Relaxed structures from a DFT study of gaseous SiFBr2; name: dibromofluorosilyl radical

They can include metastable forms and fragments. An ion may have rearranged or come apart. Learned potentials proposed many of the starting structures.

The neutral form of SiFBr2 (2 Br, 1 F and 1 Si atoms, doublet), relaxed in ωB97X-D3(BJ):
4
pbc="F F F"
Si -0.21 -0.485 0.051
F -1.222 0.259 1.036
Br -0.393 0.446 -1.935
Br 1.825 -0.22 0.848

The cation of SiFBr2 (2 Br, 1 F and 1 Si atoms, charge +1, singlet), relaxed in ωB97X-D3(BJ):
4
pbc="F F F"
Si -0.07 0.017 0.061
F -1.211 0.302 1.063
Br -0.505 0.199 -1.972
Br 1.787 -0.518 0.848

The anion of SiFBr2 (2 Br, 1 F and 1 Si atoms, charge -1, singlet), relaxed in ωB97X-D3(BJ):
4
pbc="F F F"
Si -0.356 -0.741 0.089
F -1.22 0.393 0.921
Br -0.214 0.48 -1.963
Br 1.79 -0.132 0.953
